Relaxed structures from a DFT study of N on O's site next to interstitial F in SiO2 (P3221)

They can include metastable forms, forms that only their symmetry keeps from distorting, and reference structures, such as a clean host or a free molecule. Many lattices were held, and may come from another functional. Learned potentials proposed many of the starting structures, and made any amorphous part.

A supercell with the defect (1 F, 1 N, 47 O and 24 Si atoms), relaxed in r2SCAN:
73
Lattice="0 -8.5203 -5.416 0 8.5203 -5.416 9.8384 0 -5.416" pbc="T T T"
O 8.237 0.577 -13.795
O 6.268 -1.088 -13.302
O 8.687 3.109 -13.271
Si 9.696 -4.262 -12.64
Si 7.251 0.009 -12.649
Si 9.61 4.259 -12.618
O 8.762 -3.125 -11.982
O 6.342 1.195 -12.049
O 8.692 5.432 -12
O 3.229 -0.587 -11.455
O 8.131 -0.63 -11.458
O 5.673 3.65 -11.453
Si 6.26 2.274 -10.855
Si 8.709 6.572 -10.855
Si 3.787 -1.962 -10.821
Si 8.671 -2.006 -10.818
O 2.81 2.384 -10.297
O 7.7 -6.083 -10.188
O 7.708 2.543 -10.203
O 5.224 -1.697 -10.141
O 2.777 -2.525 -9.691
O 7.67 -2.512 -9.654
O 5.288 1.689 -9.693
O 7.727 6.119 -9.663
O 0.342 1.801 -9.639
Si 1.316 -2.273 -9.05
Si 3.805 1.913 -9.117
Si 8.706 -6.537 -9.014
Si 6.22 -2.256 -8.995
Si 8.68 2.006 -9.024
Si 6.265 6.289 -9.026
O 0.767 -3.649 -8.413
O 5.677 -3.644 -8.38
O 3.231 0.596 -8.384
O 8.106 0.627 -8.422
O 5.908 4.883 -8.323
N 3.924 3.177 -7.974
O 3.812 -5.413 -7.864
O 1.378 -1.168 -7.873
O 6.3 -1.166 -7.805
O 8.75 3.108 -7.844
F 2.578 3.301 -7.48
Si 4.742 -4.267 -7.217
Si 2.296 -0.019 -7.21
Si 7.22 0.02 -7.219
Si 4.913 4.333 -7.187
O 1.297 -7.407 -6.602
O 3.793 -3.132 -6.58
O 1.33 1.092 -6.551
O 6.269 1.157 -6.583
O 3.946 5.474 -6.595
O 0.816 -4.879 -6.075
O 8.206 -0.552 -6.072
O 3.236 -0.635 -6.043
O 0.639 3.614 -5.997
O 5.775 3.686 -5.987
Si 1.306 -6.28 -5.443
Si 3.736 -2.03 -5.4
Si 1.266 2.242 -5.411
Si 6.23 2.255 -5.396
O 5.201 -1.829 -4.754
O 0.288 -1.742 -4.764
O 2.733 2.502 -4.783
O 0.348 6.765 -4.823
O 5.199 1.759 -4.255
O 2.727 -2.534 -4.243
O 0.304 1.723 -4.216
Si 1.27 -2.279 -3.598
Si 3.735 1.996 -3.619
O 0.687 -3.639 -2.965
O 3.21 0.614 -2.973
O 1.368 -1.179 -2.42
Si 2.282 -0.007 -1.803

A supercell with the defect (1 F, 1 N, 47 O and 24 Si atoms), relaxed in HSE06:
73
Lattice="0 -8.5203 -5.416 0 8.5203 -5.416 9.8384 0 -5.416" pbc="T T T"
O 8.237 0.59 -13.783
O 6.276 -1.08 -13.31
O 8.694 3.12 -13.285
Si 9.706 -4.264 -12.64
Si 7.255 0.007 -12.646
Si 9.617 4.257 -12.618
O 8.773 -3.138 -11.971
O 6.347 1.182 -12.032
O 8.701 5.423 -11.992
O 3.238 -0.596 -11.463
O 8.136 -0.646 -11.47
O 5.678 3.64 -11.468
Si 6.256 2.272 -10.853
Si 8.707 6.567 -10.856
Si 3.788 -1.964 -10.819
Si 8.667 -2.016 -10.818
O 2.796 2.38 -10.284
O 7.684 -6.087 -10.178
O 7.697 2.546 -10.196
O 5.211 -1.689 -10.124
O 2.767 -2.526 -9.704
O 7.653 -2.516 -9.668
O 5.278 1.705 -9.695
O 0.326 1.798 -9.653
O 7.712 6.121 -9.677
Si 1.316 -2.268 -9.051
Si 3.802 1.925 -9.112
Si 8.7 -6.533 -9.016
Si 6.216 -2.253 -8.995
Si 8.675 2.01 -9.027
Si 6.259 6.295 -9.028
O 0.775 -3.636 -8.4
O 5.675 -3.636 -8.377
O 3.244 0.609 -8.372
O 8.102 0.64 -8.414
O 5.905 4.894 -8.325
N 3.909 3.195 -7.974
O 3.816 -5.404 -7.871
O 1.392 -1.157 -7.886
O 8.762 3.116 -7.857
O 6.313 -1.166 -7.809
F 2.598 3.315 -7.466
Si 4.747 -4.267 -7.219
Si 2.308 -0.017 -7.212
Si 7.227 0.016 -7.217
Si 4.919 4.332 -7.192
O 1.307 -7.419 -6.595
O 3.802 -3.139 -6.572
O 6.273 1.139 -6.57
O 3.965 5.47 -6.582
O 1.344 1.086 -6.545
O 0.821 -4.895 -6.085
O 3.242 -0.645 -6.053
O 8.217 -0.563 -6.083
O 0.638 3.599 -6.005
O 5.784 3.67 -6.009
Si 1.302 -6.291 -5.444
Si 3.733 -2.034 -5.402
Si 1.259 2.233 -5.41
Si 6.224 2.247 -5.399
O 2.713 2.502 -4.766
O 0.336 6.762 -4.811
O 5.187 -1.824 -4.743
O 0.271 -1.745 -4.748
O 2.713 -2.535 -4.258
O 5.183 1.767 -4.268
O 0.287 1.713 -4.231
Si 1.268 -2.275 -3.597
Si 3.729 2.003 -3.617
O 0.697 -3.631 -2.952
O 3.218 0.624 -2.963
O 1.383 -1.174 -2.429
Si 2.292 -0.008 -1.804

A supercell with the defect (1 F, 1 N, 47 O and 24 Si atoms), relaxed in PBEsol:
73
Lattice="0 -8.5203 -5.416 0 8.5203 -5.416 9.8384 0 -5.416" pbc="T T T"
O 8.229 0.557 -13.81
O 6.252 -1.106 -13.281
O 8.668 3.096 -13.254
Si 9.686 -4.261 -12.642
Si 7.239 0.009 -12.646
Si 9.602 4.259 -12.621
O 6.318 1.207 -12.063
O 8.747 -3.105 -12.003
O 8.68 5.449 -12.02
O 3.226 -0.563 -11.433
O 8.128 -0.604 -11.436
O 5.67 3.673 -11.437
Si 6.26 2.283 -10.853
Si 8.718 6.582 -10.856
Si 3.795 -1.952 -10.819
Si 8.677 -1.996 -10.818
O 2.823 2.396 -10.316
O 7.719 -6.072 -10.207
O 5.246 -1.68 -10.152
O 7.725 2.554 -10.221
O 2.799 -2.539 -9.675
O 5.303 1.691 -9.671
O 7.691 -2.522 -9.638
O 0.359 1.789 -9.623
O 7.752 6.112 -9.646
Si 1.323 -2.283 -9.051
Si 3.803 1.914 -9.115
Si 8.708 -6.544 -9.014
Si 6.227 -2.263 -8.994
Si 8.681 2.001 -9.025
Si 6.272 6.279 -9.026
O 0.763 -3.673 -8.434
O 5.675 -3.667 -8.401
O 3.222 0.579 -8.402
O 8.101 0.607 -8.442
O 5.912 4.855 -8.343
N 3.899 3.174 -7.955
O 1.363 -1.187 -7.854
O 3.795 -5.428 -7.847
O 6.288 -1.183 -7.782
O 8.728 3.097 -7.827
F 2.566 3.307 -7.457
Si 4.734 -4.268 -7.22
Si 2.287 -0.021 -7.21
Si 7.214 0.021 -7.218
Si 4.907 4.334 -7.189
O 1.277 -7.397 -6.621
O 3.777 -3.117 -6.601
O 1.306 1.097 -6.563
O 6.252 1.171 -6.601
O 3.939 5.496 -6.615
O 0.808 -4.86 -6.058
O 8.209 -0.527 -6.055
O 3.238 -0.612 -6.028
O 0.637 3.634 -5.983
O 5.772 3.708 -5.967
Si 1.306 -6.275 -5.445
Si 3.743 -2.022 -5.403
Si 1.27 2.248 -5.412
Si 6.233 2.262 -5.397
O 5.223 -1.819 -4.772
O 0.31 -1.729 -4.779
O 2.751 2.507 -4.798
O 0.372 6.775 -4.841
O 2.748 -2.544 -4.229
O 0.323 1.719 -4.199
O 5.219 1.746 -4.238
Si 1.276 -2.287 -3.599
Si 3.739 1.985 -3.618
O 0.683 -3.664 -2.989
O 3.207 0.588 -2.989
O 1.355 -1.2 -2.398
Si 2.273 -0.01 -1.801

A supercell with the defect (1 F, 1 N, 47 O and 24 Si atoms), relaxed in RPBE:
73
Lattice="0 -8.5203 -5.416 0 8.5203 -5.416 9.8384 0 -5.416" pbc="T T T"
O 8.234 0.538 -13.824
O 6.228 -1.104 -13.271
O 8.649 3.085 -13.241
Si 9.683 -4.261 -12.638
Si 7.232 0.013 -12.649
Si 9.581 4.264 -12.619
O 6.312 1.228 -12.087
O 8.737 -3.096 -12.01
O 8.647 5.453 -12.018
O 3.236 -0.552 -11.43
O 8.119 -0.587 -11.425
O 5.655 3.686 -11.41
Si 6.261 2.285 -10.852
Si 8.716 6.59 -10.851
Si 3.8 -1.952 -10.822
Si 8.681 -1.986 -10.817
O 2.844 2.406 -10.317
O 7.738 -6.067 -10.22
O 5.262 -1.686 -10.164
O 7.732 2.564 -10.221
O 2.811 -2.548 -9.668
O 5.319 1.648 -9.672
O 7.71 -2.525 -9.622
O 0.378 1.785 -9.607
O 7.767 6.116 -9.622
Si 1.324 -2.291 -9.052
Si 3.816 1.888 -9.116
Si 8.714 -6.551 -9.013
Si 6.233 -2.271 -8.989
Si 8.685 1.996 -9.021
Si 6.272 6.281 -9.025
O 8.107 0.588 -8.451
O 0.763 -3.692 -8.444
O 5.684 -3.684 -8.398
O 3.22 0.545 -8.417
O 5.915 4.845 -8.353
N 3.928 3.133 -7.936
O 3.782 -5.433 -7.84
O 1.344 -1.2 -7.841
O 6.271 -1.186 -7.772
O 8.719 3.085 -7.807
F 2.555 3.324 -7.517
Si 4.726 -4.268 -7.214
Si 2.275 -0.025 -7.209
Si 7.207 0.022 -7.219
Si 4.91 4.332 -7.187
O 1.275 -7.386 -6.624
O 3.759 -3.108 -6.613
O 1.29 1.107 -6.576
O 6.241 1.185 -6.616
O 3.927 5.497 -6.631
O 0.816 -4.84 -6.042
O 3.229 -0.597 -6.012
O 8.204 -0.511 -6.042
O 0.629 3.655 -5.973
O 5.784 3.731 -5.953
Si 1.317 -6.266 -5.438
Si 3.741 -2.018 -5.4
Si 1.268 2.259 -5.415
Si 6.24 2.27 -5.398
O 0.385 6.779 -4.853
O 5.234 -1.811 -4.786
O 0.326 -1.708 -4.796
O 2.762 2.521 -4.814
O 2.758 -2.557 -4.214
O 0.334 1.716 -4.19
O 5.232 1.742 -4.232
Si 1.273 -2.285 -3.601
Si 3.741 1.984 -3.624
O 0.65 -3.66 -3.004
O 3.207 0.576 -3.005
O 1.342 -1.202 -2.388
Si 2.273 -0.007 -1.802
